Relaxed surfaces of BaSbReO7 (R-3)

Miller indices refer to the conventional cell with roughly a = 5.3 Å, c = 37.2 Å. A slab's termination, or an adsorbate's site, needn't be the most stable one. Unless it was free, the lattice is the bulk crystal's, which may come from another functional.

A (10-14) slab (6 Ba, 42 O, 6 Re and 6 Sb atoms), relaxed in r2SCAN with the first 24 atoms held:
60
Lattice="5.3988 0 0 0 13.8281 0 0 0 28.7477" pbc="T T F"
O 1.364 2.698 12.073
O 4.024 2.705 12.089
O 1.374 12.304 12.485
O 4.035 12.312 12.501
O 4.773 6.516 12.781
Re 0 2.454 13.092
O 3.741 9.3 13.39
Ba 2.699 4.93 13.587
Sb 0 8.199 13.683
O 0 0.892 13.881
O 0.01 3.771 14.198
O 1.667 7.329 14.391
O 1.033 9.788 14.357
O 2.689 13.346 14.549
O 2.699 2.397 14.867
Sb 2.699 8.918 15.065
Ba 0 12.187 15.16
O 4.357 7.817 15.358
Re 2.699 0.835 15.655
O 3.325 10.601 15.967
O 4.064 4.805 16.247
O 1.325 4.813 16.263
O 1.335 0.591 16.674
O 4.074 0.584 16.659
O 3.33 13.303 6.995
O 0.999 0.556 8.117
Re 2.629 0.06 8.428
O 2.234 4.611 8.623
O 3.451 1.497 8.967
Ba 0.312 2.937 9.429
O 1.148 7.272 9.352
Sb 2.68 6.042 9.708
O 2.669 12.644 9.66
O 3.745 7.679 10.159
O 4.443 5.24 10.285
O 5.386 11.347 10.272
O 0.028 0.382 10.855
Sb 0.023 6.858 10.91
Ba 2.69 10.12 11.006
O 1.654 5.729 11.351
Re 0.002 12.595 11.482
O 0.603 8.552 11.813
O 2.096 8.565 16.935
Re 2.698 4.522 17.266
O 1.045 11.389 17.396
Ba 0.009 6.997 17.742
Sb 2.677 10.259 17.838
O 2.671 2.907 17.892
O 2.713 5.771 18.476
O 3.656 11.877 18.463
O 4.353 9.439 18.588
Sb 0.02 11.075 19.04
O 0.03 4.473 19.088
Ba 2.388 0.352 19.319
O 1.552 9.845 19.396
O 4.647 1.792 19.78
O 0.465 12.507 20.125
Re 0.07 3.229 20.32
O 1.7 2.733 20.631
O 4.768 3.814 21.753

A (01-12) slab (6 Ba, 42 O, 6 Re and 6 Sb atoms), relaxed in r2SCAN with the first 20 atoms held:
60
Lattice="5.3988 0 0 0 12.7307 0 0 0 28.8484" pbc="T T F"
O 3.325 1.07 12.433
Ba 0 2.796 12.864
O 2.689 4.072 13.163
O 1.364 8.096 13.378
O 4.024 8.092 13.395
O 0 5.548 13.559
O 4.366 11.219 13.631
Sb 2.699 12.34 13.666
Re 0 7.244 13.987
O 1.041 0.632 14.167
O 1.658 10.953 14.681
Re 2.699 4.342 14.861
O 3.732 0.367 15.217
Sb 0 11.977 15.182
O 2.699 6.038 15.29
O 1.335 3.49 15.471
O 4.074 3.494 15.454
O 0.01 7.513 15.686
Ba 2.699 8.789 15.985
O 4.773 10.516 16.415
O 3.044 8.865 7.31
O 0.438 2.159 7.992
O 5.029 5.415 8.448
Ba 2.428 3.812 8.473
Re 2.242 8.371 8.726
O 0.629 8.987 8.727
O 2.224 6.616 8.807
O 1.583 12.417 9.188
Sb 0.031 0.922 9.323
O 3.677 1.837 9.753
O 3.014 9.03 10.141
O 4.36 12.155 10.074
Re 5.143 5.554 10.172
Sb 2.685 0.359 10.678
O 1.023 4.503 10.694
O 3.709 4.831 10.778
O 5.326 7.156 10.803
O 1.052 1.55 10.867
Ba 5.344 9.924 11.329
O 2.102 11.619 11.894
O 0.598 12.698 16.954
Ba 2.754 1.662 17.519
O 2.772 4.43 18.046
O 1.647 10.036 17.981
O 4.389 6.754 18.07
O 1.676 7.083 18.154
Sb 0.015 11.227 18.17
O 5.084 2.556 18.707
Re 2.955 6.032 18.676
O 3.739 12.161 18.775
O 4.421 9.749 19.096
Sb 2.668 10.664 19.526
O 1.116 11.9 19.661
O 0.476 4.97 20.042
O 2.071 2.599 20.122
Re 0.458 3.215 20.123
O 3.069 6.171 20.4
Ba 0.271 7.774 20.375
O 2.262 9.427 20.856
O 5.054 2.721 21.538

A (1 0 -1 10) slab (8 Ba, 56 O, 8 Re and 8 Sb atoms), relaxed in r2SCAN with the first 40 atoms held:
80
Lattice="5.3988 0 0 0 19.8809 0 0 0 30.0507" pbc="T T F"
Re 2.699 2.136 12.174
O 3.741 16.197 12.37
O 2.71 7.853 12.522
Ba 0 19.561 12.764
O 4.773 13.415 12.986
O 1.033 17.046 13.042
Sb 0 15.321 13.098
O 1.335 2.342 13.201
O 4.074 2.328 13.19
O 2.699 5.107 13.442
O 0 6.887 13.706
O 1.364 9.652 13.947
O 4.024 9.666 13.958
O 1.667 14.829 14.106
Sb 2.699 16.554 14.05
O 3.325 18.46 14.162
Ba 2.699 12.314 14.384
O 5.389 4.141 14.626
O 4.357 15.678 14.778
Re 0 9.859 14.974
Re 0 5.801 15.077
O 1.041 19.862 15.272
O 0.01 11.518 15.425
Ba 2.699 3.345 15.667
O 3.732 0.831 15.945
O 2.074 17.08 15.889
Sb 2.699 18.986 16
O 1.374 5.993 16.093
O 4.035 6.007 16.104
O 0 8.773 16.345
O 2.699 10.552 16.608
O 4.064 13.318 16.85
O 1.325 13.331 16.861
Sb 0 0.339 16.953
O 4.366 18.494 17.009
O 0.625 2.245 17.065
Ba 0 15.979 17.286
O 2.689 7.806 17.529
O 1.658 19.343 17.681
Re 2.699 13.524 17.877
O 5.349 19.1 7.295
Re 0.307 18.274 8.735
O 4.919 16.716 8.771
O 2.013 17.954 8.844
O 1.213 12.623 9.599
Ba 2.747 15.593 9.912
O 2.241 9.839 10.048
O 3.812 13.221 10.083
O 5.217 19.202 10.116
Sb 2.712 11.577 10.439
O 2.706 3.249 10.876
O 1.41 6.02 11.012
O 4.196 6.035 11.111
Sb 0.056 12.864 11.178
O 0.576 14.82 11.25
O 4.474 11.137 11.322
Ba 0.189 8.577 11.498
O 2.668 0.472 11.628
Re 2.766 6.185 12.048
O 1.695 12.078 12.043
O 3.704 3.582 18.007
Re 2.633 9.474 18.002
O 2.73 15.187 18.423
Ba 5.21 7.083 18.552
O 0.925 4.523 18.728
O 4.823 0.84 18.801
Sb 5.343 2.796 18.872
O 1.203 9.625 18.939
O 3.989 9.64 19.039
O 2.693 12.411 19.174
Sb 2.687 4.082 19.612
O 0.182 16.339 19.934
O 1.587 2.439 19.968
O 3.157 5.821 20.003
Ba 2.652 0.067 20.139
O 4.186 3.037 20.452
O 3.386 17.586 21.207
Re 5.092 17.266 21.316
O 0.48 18.825 21.28
O 0.05 16.441 22.755

A (0001) slab (2 Ba, 14 O, 2 Re and 2 Sb atoms), relaxed in r2SCAN with the first 8 atoms held:
20
Lattice="5.3988 0 0 -2.6994 4.6755 0 0 0 29.0414" pbc="T T F"
O 1.658 0.235 13.415
O 4.366 1.318 13.415
O 2.074 3.122 13.415
Sb 0 0 14.53
Sb 2.699 1.559 14.511
O 3.732 0.24 15.626
O 1.041 1.323 15.626
O 3.325 3.112 15.626
O 0 0 7.524
Re 0 0 9.218
O 3.776 0.05 9.845
O 0.855 1.38 9.845
O 3.467 3.245 9.845
Ba 0 3.117 11.65
Ba 0 3.117 17.391
O 1.845 0.178 19.196
O 4.322 1.508 19.196
O 1.932 2.989 19.196
Re 2.699 1.559 19.823
O 2.699 1.559 21.518

A (2 0 -2 11) slab (12 Ba, 84 O, 12 Re and 12 Sb atoms), relaxed in r2SCAN with the first 48 atoms held:
120
Lattice="5.3988 0 0 -2.6994 30.0553 0 0 0 28.3293" pbc="T T F"
O 2.074 2.116 11.911
O 2.699 10.394 11.861
Sb 0 18.506 11.919
O 1.041 4.957 12.127
O 1.658 17.457 12.362
Sb 2.699 3.908 12.57
O 0 12.02 12.628
O 0.625 20.298 12.578
O -0.01 9.126 12.714
O -1.364 24.178 12.749
O 1.374 24.168 12.734
Re 0 28.191 12.783
Ba 0 0.657 12.93
O 3.732 5.575 13.017
O 4.366 3.145 13.392
Ba 2.699 8.062 13.48
Re 0 10.584 13.626
O 1.364 14.597 13.66
O 4.024 14.607 13.675
O 0.01 29.649 13.696
Sb 0 4.812 13.839
O -0.625 18.477 13.831
O 0 26.755 13.781
O -1.658 21.318 14.047
O 1.658 3.763 14.282
O 0.625 6.604 14.499
Sb 0 20.269 14.49
O 2.699 28.381 14.549
O 2.689 25.487 14.634
O 1.374 10.474 14.654
O 4.035 10.484 14.669
Re 0 14.497 14.703
Ba 2.699 17.019 14.85
O 1.033 21.936 14.937
O 1.667 19.506 15.312
Ba 0 24.424 15.4
Re 2.699 26.945 15.546
O 1.364 0.903 15.581
O 4.024 0.913 15.595
O 0.01 15.955 15.616
O 0 13.061 15.701
O 4.773 4.783 15.751
Sb 2.699 21.173 15.759
O 3.741 7.624 15.967
O -1.041 20.124 16.202
Sb 0 6.575 16.41
O 3.325 22.965 16.419
O 2.699 14.687 16.469
O -2.091 24.318 7.122
O 1.853 6.489 8.13
O 0.969 25.533 8.085
O 2.255 29.591 8.101
O 3.876 2.297 8.421
Re 2.601 25.09 8.46
O 2.128 9.272 8.558
O -1.982 26.59 8.801
Sb 0.001 1.114 8.951
O 1.083 2.786 9.098
O 4.287 7.511 9.142
Re 2.561 7.731 9.123
Ba 0.28 28.048 9.093
O 3.888 11.29 9.438
O 1.761 0.425 9.673
Ba 0.095 5.194 9.689
O 2.223 16.077 9.792
O 1.207 11.966 9.943
O 2.646 24.03 9.852
Sb 2.74 2.127 10.018
O 1.113 18.81 10.293
O 4.379 1.109 10.63
O 3.259 3.974 10.639
Re 2.756 11.671 10.646
O 1.938 7.455 10.726
Sb 2.665 17.618 10.712
O -0.017 22.875 10.694
O 0.026 25.793 10.83
Ba 0.406 14.448 11.007
O -1.655 19.274 11.047
O 3.182 13.229 11.307
O -0.996 16.86 11.47
Ba 2.661 21.728 11.524
Re 0.001 24.293 11.7
O 1.362 28.274 11.717
O -1.381 28.273 11.761
Re -0.001 0.788 16.63
O -1.318 26.863 16.568
O 1.338 26.862 16.612
Ba 2.737 3.353 16.806
O 0.996 8.221 16.859
O 2.217 11.852 17.022
O 1.655 5.807 17.283
Ba -0.406 10.633 17.322
O 2.674 29.343 17.499
O 0.017 2.206 17.636
Sb 2.734 7.463 17.617
O 3.46 17.626 17.604
Re 2.643 13.41 17.683
O 2.14 21.107 17.69
O 1.02 23.972 17.7
O 4.285 6.271 18.036
Sb 2.659 22.954 18.311
O 4.192 13.115 18.386
O 2.753 1.051 18.477
O 3.176 9.004 18.538
Ba -0.095 19.887 18.64
O -1.761 24.656 18.656
O 1.511 13.791 18.891
Re 2.838 17.35 19.206
O 1.112 17.57 19.187
O -1.083 22.295 19.231
Ba 2.419 27.089 19.236
Sb -0.001 23.967 19.378
O -0.717 28.546 19.528
O 3.271 15.809 19.772
O 1.523 22.784 19.908
Re 0.098 30.046 19.869
O 3.546 18.592 20.199
O 0.445 25.545 20.229
O 1.73 29.604 20.245
O 2.091 0.763 21.208

A (10-17) slab (6 Ba, 42 O, 6 Re and 6 Sb atoms), relaxed in r2SCAN with the first 20 atoms held:
60
Lattice="5.3988 0 0 -2.6994 16.4734 0 0 0 25.7369" pbc="T T F"
O 0 10.081 11.403
O 1.041 3.007 11.729
O 2.074 0.16 11.845
O -0.01 7.216 11.825
O -1.374 12.772 12.141
O 1.364 12.76 12.128
Sb 2.699 2.016 12.291
O 3.732 3.725 12.54
Re 0 8.77 12.562
Ba 2.699 6.249 12.71
Ba 2.699 15.304 13.027
O 4.366 1.355 13.197
Re 0 12.783 13.175
Sb 0 3.063 13.446
O -1.364 8.792 13.609
O 1.374 8.781 13.596
O 0.625 4.919 13.892
O 0.01 14.337 13.912
O 1.658 2.072 14.008
O 0 11.472 14.334
O 1.796 4.193 7.57
O 2.141 6.996 7.827
O -1.484 9.161 8.178
O 2.23 13.698 8.285
O 3.893 0.008 8.361
O 4.251 5.22 8.528
Re 2.53 5.476 8.483
O 1.195 9.758 8.649
O 1.094 0.533 8.972
Sb 2.706 15.329 8.995
Ba 0.084 2.962 9.27
Re 2.754 9.54 9.363
Ba 0.325 12.216 9.528
O -0.935 14.716 9.785
O 3.127 11.136 9.959
Sb 0.047 16.438 9.956
O 1.899 5.312 10.096
O 3.262 1.874 10.376
O 2.742 8.368 10.67
O 1.686 15.496 10.672
O 3.713 6.056 15.065
O 2.657 13.184 15.067
O 4.837 3.205 15.361
O -1.899 16.241 15.641
Sb -0.047 5.115 15.781
O 2.272 10.416 15.778
O 0.935 6.837 15.952
Ba -0.325 9.336 16.209
Re 2.645 12.012 16.374
Ba 2.615 2.118 16.466
Sb 2.693 6.223 16.742
O 1.605 4.546 16.765
O -1.195 11.794 17.087
O 1.148 16.333 17.209
Re -2.53 16.077 17.253
O 4.206 5.071 17.376
O 3.168 7.855 17.452
O 1.484 12.391 17.559
O -2.141 14.556 17.91
O 0.903 0.886 18.167

A (11-20) slab (8 Ba, 56 O, 8 Re and 8 Sb atoms), relaxed in r2SCAN with the first 32 atoms held:
80
Lattice="9.351 0 0 3.117 12.3432 0 0 0 26.6471" pbc="T T F"
O 3.122 11.238 11.348
Sb 1.559 0.01 11.974
Ba 4.676 2.884 11.974
O 9.374 4.195 11.964
Re 7.793 4.872 11.974
O 4.676 5.722 11.974
O 7.793 6.621 11.974
Re 4.676 7.472 11.974
O 3.094 8.149 11.984
Ba 7.793 9.459 11.974
Sb 10.91 12.334 11.974
O 9.346 1.105 12.599
O 2.882 1.105 13.015
O 6.474 1.105 13.006
O 2.318 4.195 13.309
O 7.011 4.195 13.348
O 5.475 8.149 13.338
O 10.133 8.149 13.299
O 4.911 11.238 13.632
O 10.669 11.238 13.641
O 7.798 11.238 14.048
Sb 6.234 0.01 14.673
Ba 9.351 2.884 14.673
O 4.698 4.195 14.663
Re 3.117 4.872 14.673
O 9.351 5.722 14.673
O 3.117 6.621 14.673
Re 9.351 7.472 14.673
O 7.77 8.149 14.683
Ba 3.117 9.459 14.673
Sb 6.234 12.334 14.673
O 4.67 1.105 15.299
O 4.598 3.573 6.632
O 8.756 7.174 7.188
O 3.173 1.58 7.857
O 6.172 1.789 7.999
Re 4.6 2.63 8.034
O 4.862 11.482 8.297
O 10.737 11.6 8.299
O 1.933 7.488 8.352
Re 9.636 7.018 8.634
O 7.799 11.29 8.642
Ba 3.097 9.912 8.993
O 9.557 5.348 9.167
O 4.392 3.746 9.327
Sb 6.209 12.258 9.293
Sb 9.353 12.297 9.31
Ba 9.273 2.673 9.406
O 8.98 8.086 9.826
O 4.648 1.1 9.946
O 1.843 1.168 10.367
O 7.47 1.173 10.412
O 7.009 4.225 10.571
O 5.472 8.083 10.568
O 6.011 11.239 11.005
O 9.58 11.225 10.988
O 1.782 1.104 15.642
O 7.563 1.118 15.659
O 2.321 4.26 16.079
O 10.135 8.118 16.076
O 9.673 11.17 16.235
O 5.95 11.176 16.28
O 3.144 11.243 16.701
O 8.163 4.257 16.821
Ba 7.87 9.671 17.241
Sb 7.79 0.046 17.337
O 3.401 8.598 17.32
Sb 1.584 0.085 17.354
O 7.587 6.995 17.48
Ba 4.695 2.431 17.654
O 9.345 1.053 18.006
Re 7.507 5.325 18.013
O 6.407 0.743 18.348
O 5.859 4.855 18.295
O 2.93 0.861 18.35
Re 3.193 9.713 18.613
O 10.972 10.555 18.649
O 4.619 10.764 18.79
O 8.388 5.169 19.459
O 3.195 8.77 20.015

A (3 -1 -2 10) slab (14 Ba, 98 O, 14 Re and 14 Sb atoms), relaxed in r2SCAN with the first 60 atoms held:
140
Lattice="13.8281 0 0 -2.1078 14.1276 0 0 0 29.015" pbc="T T F"
Re 5.051 13.133 12.144
O 9.021 11.654 12.305
O 0.989 12.443 12.256
Ba 4.682 1.73 12.468
O 5.842 4.499 12.685
Sb 0.694 7.325 12.651
O 4.799 11.523 12.696
O -0.176 5.523 12.835
O 7.216 7.266 12.84
O 1.795 8.995 12.861
O 0.313 2.667 12.964
O 8.72 4.396 12.985
O 2.283 6.139 12.99
O 11.137 0.139 13.13
O 10.094 7.162 13.141
Sb 1.414 4.337 13.174
Ba 11.254 9.932 13.357
O 6.915 0.007 13.52
O -0.989 13.346 13.569
Re 7.159 4.163 13.738
Re 8.777 12.657 13.682
O 11.129 2.685 13.9
O 3.097 3.473 13.851
Ba 4.682 6.888 14.063
Sb 0.694 12.482 14.246
O 6.907 2.553 14.291
O 5.842 9.657 14.279
O -0.176 10.681 14.43
O 7.216 12.424 14.435
O 3.903 0.025 14.456
O 0.313 7.825 14.559
O 8.72 9.554 14.58
O 2.283 11.297 14.585
O 11.137 5.297 14.724
O 10.094 12.32 14.736
Sb 1.414 9.495 14.769
Ba 13.361 0.962 14.952
O 6.915 5.165 15.115
O 1.119 4.377 15.164
Re 10.885 3.687 15.277
Re 7.159 9.321 15.333
O 3.097 8.631 15.446
O 11.129 7.843 15.495
Ba 4.682 12.046 15.658
Sb 2.802 3.513 15.841
O 7.95 0.688 15.874
O 6.907 7.711 15.885
O 1.932 1.711 16.025
O 9.324 3.454 16.03
O 3.903 5.183 16.051
O 10.828 0.584 16.175
O 4.391 2.327 16.18
O 0.313 12.983 16.154
O 12.202 3.351 16.33
O 11.137 10.454 16.319
Sb 3.522 0.525 16.364
Ba -0.467 6.12 16.547
O 6.915 10.323 16.71
O 1.119 9.535 16.759
Re 10.885 8.845 16.872
O 3.467 1.019 7.252
O 3.114 3.752 7.749
Re 3.153 2.181 8.449
O 7.456 2.667 8.467
O 10.912 11.983 8.729
O 1.51 1.964 9.124
O 3.371 6.395 9.14
Ba 0.966 5.153 9.15
O 5.967 7.476 9.167
O 3.753 9.22 9.186
O 9.312 0.71 9.258
O 12.536 6.574 9.405
O 0.045 9.905 9.545
O 4.347 2.106 9.685
Re 4.375 7.681 9.73
Sb -1.554 11.166 9.669
Re 8.394 2.102 9.767
O -0.21 12.639 9.808
O 11.435 9.391 10.013
O 9.531 3.315 10.241
Sb -0.841 8.215 10.151
Ba 9.283 13.377 10.151
O 13.152 3.244 10.302
O 9.004 6.354 10.745
O 0.98 7.478 10.681
Ba 2.405 10.743 10.886
O 3.781 13.374 10.975
O 13.662 0.373 11.126
O 7.352 1.71 11.114
Sb 0.68 2.192 11.085
O 1.888 3.818 11.294
O 2.258 1.005 11.549
O 4.377 7.72 11.463
O 8.938 9.065 11.501
O 11.958 11.718 11.532
O 6.659 13.225 11.496
Ba 11.255 4.783 11.627
Sb -0.679 13.346 11.602
Re 8.768 7.452 12.054
O -1.033 8.165 12.101
O 3.141 13.812 16.914
Re 9.276 0.398 16.961
Ba 6.789 3.067 17.388
Sb 2.787 8.631 17.413
O 1.957 6.845 17.466
O 9.277 8.753 17.519
O 3.978 10.26 17.483
O 6.998 12.913 17.514
O 13.667 0.13 17.552
O 2.328 4.032 17.721
Sb 3.536 5.658 17.93
O 10.692 6.14 17.901
O 4.382 7.477 17.889
O 12.155 8.604 18.04
Ba -0.297 11.234 18.129
O 3.236 0.372 18.334
O 9.04 1.496 18.27
O 4.892 4.606 18.713
O 8.512 4.535 18.774
Ba 6.653 8.6 18.864
Sb 2.949 13.763 18.864
O 4.501 12.586 19.002
Re 9.65 5.748 19.248
O 2.318 9.338 19.207
Re 13.669 0.169 19.285
O -0.131 5.744 19.33
Sb 3.662 10.812 19.346
O 2.063 12.073 19.47
O 5.508 1.276 19.61
O 12.076 0.374 19.848
O 8.732 7.14 19.757
O -1.645 12.757 19.829
O 0.845 1.455 19.875
Ba 3.25 2.697 19.865
O 2.706 5.886 19.891
O 5.024 9.995 20.286
O 10.588 5.183 20.548
Re 1.062 5.669 20.566
O 1.102 4.098 21.266
O 0.748 6.831 21.763

A (2 1 -3 10) slab (14 Ba, 98 O, 14 Re and 14 Sb atoms), relaxed in r2SCAN with the first 70 atoms held:
140
Lattice="13.8281 0 0 -2.1078 14.1276 0 0 0 29.7492" pbc="T T F"
Ba 12.187 8.008 12.13
O 7.817 6.954 12.249
O 4.813 3.79 12.28
O 7.329 9.828 12.372
Re 0.835 5.283 12.454
Re 2.454 13.777 12.511
O 9.788 9.232 12.592
O 0.584 1.141 12.685
O 9.3 12.105 12.716
Ba 4.93 11.051 12.835
Sb 8.918 5.457 13.018
O 3.771 8.302 13.046
O 6.516 13.271 12.993
O 4.805 1.253 13.081
O 2.397 5.515 13.207
O 0.892 8.386 13.352
O -0.482 5.6 13.514
Sb 8.199 8.444 13.541
O -1.516 12.648 13.479
O 10.601 0.63 13.567
Ba 12.187 2.85 13.725
O 7.817 1.796 13.843
O 2.705 12.76 13.875
Re 0.835 0.125 14.049
O 7.329 4.67 13.967
Re 2.454 8.619 14.105
O 9.788 4.074 14.187
O 9.3 6.947 14.311
O 12.304 10.111 14.279
Ba 4.93 5.893 14.43
Sb 8.918 0.299 14.613
O 3.771 3.144 14.641
O 6.516 8.113 14.588
O 2.698 10.223 14.676
O 2.397 0.358 14.802
O 0.892 3.228 14.947
O 13.346 0.442 15.109
Sb 8.199 3.286 15.136
O 12.312 7.49 15.073
O 8.494 9.6 15.161
Ba 10.079 11.82 15.319
O 5.71 10.766 15.438
O 2.705 7.602 15.47
Re -1.272 9.094 15.644
O 5.221 13.639 15.562
Re 2.454 3.461 15.7
O 7.68 13.043 15.782
O 9.3 1.789 15.906
O 12.304 4.953 15.874
Ba 4.93 0.736 16.025
O 6.516 2.955 16.183
Sb 6.811 9.269 16.208
O 1.663 12.113 16.235
O 2.698 5.065 16.271
O 0.289 9.327 16.397
O -1.216 12.198 16.542
O 12.312 2.332 16.668
O 11.239 9.411 16.704
Sb 6.091 12.256 16.731
O 8.494 4.442 16.756
Ba 10.079 6.662 16.914
O 5.71 5.608 17.033
O 2.705 2.444 17.065
Re 12.556 3.936 17.239
O 5.221 8.481 17.157
Re 0.346 12.431 17.295
O 7.68 7.885 17.377
O 7.192 10.759 17.501
O 10.196 13.923 17.469
Ba 2.822 9.705 17.62
O 3.901 0.515 7.405
O 2.356 2.706 8.226
Re 3.104 1.219 8.732
O 12.476 1.827 8.789
Ba 0.12 3.939 9.136
O 1.82 0.185 9.277
O 9.832 3.062 9.274
O 1.138 11.685 9.329
O 11.689 5.404 9.462
O 1.54 8.932 9.538
O 5.55 4.179 9.656
O 4.254 1.505 10.014
Sb 11.056 1.651 9.965
O 10.319 10.695 10.278
O 2.772 4.569 10.373
Re 1.231 10.362 10.411
Sb 10.409 4.53 10.479
O 9.429 0.812 10.745
Ba -1.789 12.679 10.695
O 7.679 12.046 10.751
Re 4.44 4.73 10.861
O 11.876 0.15 11.014
O 0.561 6.345 11.116
Ba 6.947 2.158 11.223
O -0.352 10.242 11.177
O 11.485 3.069 11.278
O 4.767 6.361 11.264
O 8.652 4.315 11.383
O 3.738 13.438 11.387
Sb 8.905 10.656 11.481
O 2.495 10.628 11.587
O 0.556 3.676 11.871
O 0.857 13.5 11.886
Sb 8.157 13.561 11.945
O 10.633 5.765 12.045
O 4.376 11.948 17.705
Sb 6.853 4.152 17.804
O 0.324 4.213 17.863
O 0.625 14.037 17.878
O 12.515 7.085 18.162
Sb 6.104 7.057 18.269
O 11.271 4.275 18.362
O 6.357 13.398 18.366
O 5.632 0.517 18.471
Ba 10.17 1.427 18.526
O 10.243 11.352 18.485
O 1.533 7.471 18.572
O 0.62 11.368 18.633
O 5.241 3.435 18.735
Re 10.569 12.983 18.888
O 7.688 2.773 19.004
O 7.33 5.667 18.998
Ba 2.97 5.034 19.054
Re -0.05 7.351 19.338
Sb 4.6 13.183 19.27
O -1.591 13.144 19.376
O 4.69 7.018 19.471
O 12.863 2.081 19.735
Sb 6.061 1.935 19.784
O 9.459 13.534 20.094
O -0.359 8.781 20.211
O 3.32 12.309 20.288
O 0.043 6.028 20.42
O 7.286 0.524 20.475
O 1.469 3.4 20.472
Ba 1.061 13.774 20.613
O 4.641 1.758 20.961
Re 0.185 2.367 21.017
O 0.933 0.88 21.523
O 13.216 3.071 22.344

A (2 1 -3 13) slab (14 Ba, 98 O, 14 Re and 14 Sb atoms), relaxed in r2SCAN with the first 58 atoms held:
140
Lattice="14.284 0 0 -3.0608 14.5257 0 0 0 27.9133" pbc="T T F"
O 9.695 9.607 11.724
O 10.203 12.458 11.718
O 2.571 9.627 11.757
O 9.727 3.505 11.942
O 12.64 3.577 12.059
O -0.079 6.174 12.05
Sb 6.122 4.961 12.21
Re 2.041 13.802 12.27
O 1.043 0.157 12.405
O -0.023 10.091 12.505
Re 10.203 10.972 12.64
Sb 9.183 5.287 12.7
O 1.099 4.074 12.86
O 2.664 6.671 12.851
O 5.578 6.743 12.968
O 5.609 0.641 13.186
O 12.733 0.621 13.153
Ba 3.061 2.207 13.225
Ba 7.142 8.972 13.187
O 4.593 10.539 13.226
O 2.041 12.316 13.192
O 5.101 13.39 13.219
O 11.754 10.559 13.259
O 4.625 4.437 13.444
O 7.539 4.509 13.56
O 9.103 7.105 13.552
Sb 1.02 5.892 13.711
Re 0 0.208 13.772
O 10.225 1.088 13.907
O 9.16 11.023 14.007
Re 5.101 11.903 14.141
Sb 4.081 6.219 14.202
O 10.282 5.006 14.361
O 11.846 7.602 14.353
O 0.476 7.674 14.469
O 0.508 1.573 14.687
O 7.632 1.552 14.654
Ba 12.243 3.139 14.726
Ba 2.041 9.904 14.689
O -0.508 11.47 14.728
O 11.223 13.247 14.694
O 0 14.321 14.721
O 6.652 11.491 14.761
O -0.476 5.369 14.946
O 2.438 5.441 15.062
O 4.002 8.037 15.054
Sb 10.203 6.824 15.213
Re 9.183 1.14 15.274
O 5.124 2.02 15.408
O 4.059 11.955 15.508
Re 0 12.835 15.643
Sb -1.02 7.151 15.704
O 5.181 5.938 15.863
O 6.745 8.534 15.855
O 9.659 8.606 15.971
O 2.53 2.484 16.156
O 9.69 2.504 16.189
O 6.122 14.179 16.196
O 11.315 10.936 7.512
O 7.018 8.395 7.99
O -0.488 12.114 8.087
O 2.016 1.527 8.33
O 3.61 4.024 8.572
O 4.304 8.777 8.669
Re -2.041 11.669 8.732
O 5.661 1.874 8.935
Ba 0.866 14.36 8.869
O 6.236 10.887 9.012
Re 5.962 9.183 9.067
O 11.494 13.147 9.241
O 8.298 12.806 9.282
Sb 2.049 3.069 9.353
O 11.086 2.472 9.746
Sb 4.998 3.353 9.832
O 1.436 4.876 9.929
O 12.826 4.931 9.914
O 5.538 13.346 9.944
O 0.569 8.8 10.066
O -1.865 10.56 10.076
Ba 3.051 7.034 10.23
Ba 12.936 0.497 10.292
O 1.13 11.64 10.364
O 0.461 2.6 10.473
O 5.029 5.21 10.539
Re 7.078 12.809 10.504
O 3.398 2.581 10.718
O 6.225 8.599 10.681
Sb 11.261 4.02 10.756
O 3.067 13.765 10.886
Re 1.03 10.094 11.132
Sb -0.048 4.389 11.196
O 6.191 3.125 11.42
O 7.758 5.727 11.384
O 10.661 5.81 11.419
O 7.555 14.194 11.455
Ba 8.284 1.23 11.603
O 7.089 11.442 11.595
O 0.479 14.21 11.641
Ba 12.234 8.066 11.734
Ba 7.151 4.045 16.18
O 12.297 0.669 16.318
Ba 11.101 10.882 16.31
O 1.562 12.427 16.272
O 8.725 6.301 16.494
O 11.627 6.385 16.53
O -1.089 8.986 16.493
O 8.769 12.443 16.458
Sb 5.149 7.722 16.718
Re 4.072 2.018 16.781
O -1.026 12.872 17.027
O 13.16 3.512 17.232
Sb 8.124 8.091 17.157
O 1.704 9.53 17.195
O 0.073 6.901 17.374
O 4.64 9.512 17.441
Re 9.247 13.828 17.409
O 3.971 0.471 17.549
Ba 6.45 11.614 17.622
Ba 2.05 5.078 17.683
O 6.967 1.551 17.837
O 4.533 3.312 17.848
O 3.665 7.235 17.984
O 6.559 7.181 18
O 10.787 13.291 17.97
Sb 0.104 8.759 18.081
O 8.299 9.639 18.167
Sb 3.053 9.042 18.56
O 8.027 13.831 18.631
O 4.831 13.49 18.672
Re 13.423 2.929 18.846
O 13.15 1.225 18.901
O -0.56 10.237 18.978
Ba 1.175 12.277 19.044
Re 7.143 0.442 19.181
O 0.797 3.335 19.244
O 1.492 8.087 19.342
O 3.085 10.584 19.584
O 2.528 14.522 19.826
O 12.367 3.717 19.923
O 8.07 1.176 20.401
